Relaxed structures: Cd(0001) on C-ended W2C(110) (ζ-Fe2N structure)

The metal film is strained to fit the substrate, and the learned potential PET-MAD placed it. DFT then relaxed the substrate's upper half and the film's two nearest planes, with the rest of the film rigid.

The substrate's slab alone (24 C and 48 W atoms), relaxed in r2SCAN+rVV10:
72
Lattice="0 -5.1952 0 15.3576 0 0 0 0 31.7094" pbc="T T F"
C 3.2 -4.058 5.502
C 10.879 -4.058 5.502
C 7.039 -3.735 5.5
C 14.717 -3.735 5.5
W 5.256 -4.722 5.756
W 12.934 -4.722 5.756
W 1.415 -3.071 5.757
W 9.094 -3.071 5.757
W 6.268 -2.126 6.525
W 13.947 -2.126 6.525
W 2.428 -0.471 6.526
W 10.107 -0.471 6.526
W 0.01 -4.768 7.279
W 7.689 -4.768 7.279
W 3.85 -3.025 7.279
W 11.529 -3.025 7.279
W 1.103 -2.272 8.242
W 8.781 -2.272 8.242
W 4.942 -0.327 8.243
W 12.62 -0.327 8.243
C 3.019 -1.313 8.284
C 6.859 -1.285 8.284
C 10.698 -1.313 8.284
C 14.537 -1.285 8.284
W 2.243 -4.761 9.183
W 9.921 -4.761 9.183
W 6.082 -3.032 9.182
W 13.761 -3.032 9.182
W 3.537 -2.176 10.085
W 11.216 -2.176 10.085
W 7.377 -0.422 10.085
W 15.056 -0.422 10.085
W 4.701 -4.753 11.025
W 12.38 -4.753 11.025
C 2.791 -3.893 11.03
C 6.63 -3.9 11.03
C 10.47 -3.893 11.03
C 14.309 -3.9 11.03
W 0.862 -3.04 11.025
W 8.541 -3.04 11.025
W 5.87 -2.195 12.017
W 13.548 -2.195 12.017
C 0.125 -1.329 11.958
C 3.964 -1.269 11.958
C 7.804 -1.329 11.958
C 11.643 -1.269 11.958
W 2.03 -0.403 12.017
W 9.709 -0.403 12.017
W 7.099 -4.777 12.895
W 14.777 -4.777 12.895
W 3.259 -3.017 12.895
W 10.938 -3.017 12.895
W 0.534 -2.228 13.841
W 8.213 -2.228 13.841
W 4.373 -0.37 13.841
W 12.052 -0.37 13.841
W 1.724 -4.733 14.611
W 9.402 -4.733 14.611
W 5.563 -3.06 14.611
W 13.242 -3.06 14.611
C 3.64 -3.889 14.904
C 7.479 -3.904 14.904
C 11.319 -3.889 14.904
C 15.158 -3.904 14.904
W 3.026 -2.021 15.45
W 10.705 -2.021 15.45
W 6.865 -0.578 15.449
W 14.544 -0.578 15.449
C 4.966 -1.384 15.752
C 12.645 -1.384 15.752
C 1.126 -1.214 15.751
C 8.805 -1.214 15.751

The strained film alone (40 Cd atoms), relaxed in r2SCAN+rVV10:
40
Lattice="0 -5.1952 0 15.3576 0 0 0 0 31.7094" pbc="T T F"
Cd 1.576 -5.1 17.938
Cd 4.647 -5.1 17.938
Cd 7.719 -5.1 17.938
Cd 10.79 -5.1 17.938
Cd 13.862 -5.1 17.938
Cd 0.04 -2.502 17.938
Cd 3.112 -2.502 17.938
Cd 6.183 -2.502 17.938
Cd 9.255 -2.502 17.938
Cd 12.326 -2.502 17.938
Cd 1.577 -3.394 20.659
Cd 4.648 -3.394 20.659
Cd 7.72 -3.394 20.659
Cd 10.791 -3.394 20.659
Cd 13.863 -3.394 20.659
Cd 0.041 -0.796 20.659
Cd 3.112 -0.796 20.659
Cd 6.184 -0.796 20.659
Cd 9.255 -0.796 20.659
Cd 12.327 -0.796 20.659
Cd 1.578 -5.104 23.297
Cd 4.649 -5.104 23.297
Cd 7.721 -5.104 23.297
Cd 10.792 -5.104 23.297
Cd 13.864 -5.104 23.297
Cd 0.042 -2.507 23.297
Cd 3.114 -2.507 23.297
Cd 6.185 -2.507 23.297
Cd 9.257 -2.507 23.297
Cd 12.328 -2.507 23.297
Cd 1.578 -3.373 26.083
Cd 4.649 -3.373 26.083
Cd 7.721 -3.373 26.083
Cd 10.792 -3.373 26.083
Cd 13.864 -3.373 26.083
Cd 0.042 -0.775 26.083
Cd 3.114 -0.775 26.083
Cd 6.185 -0.775 26.083
Cd 9.257 -0.775 26.083
Cd 12.328 -0.775 26.083
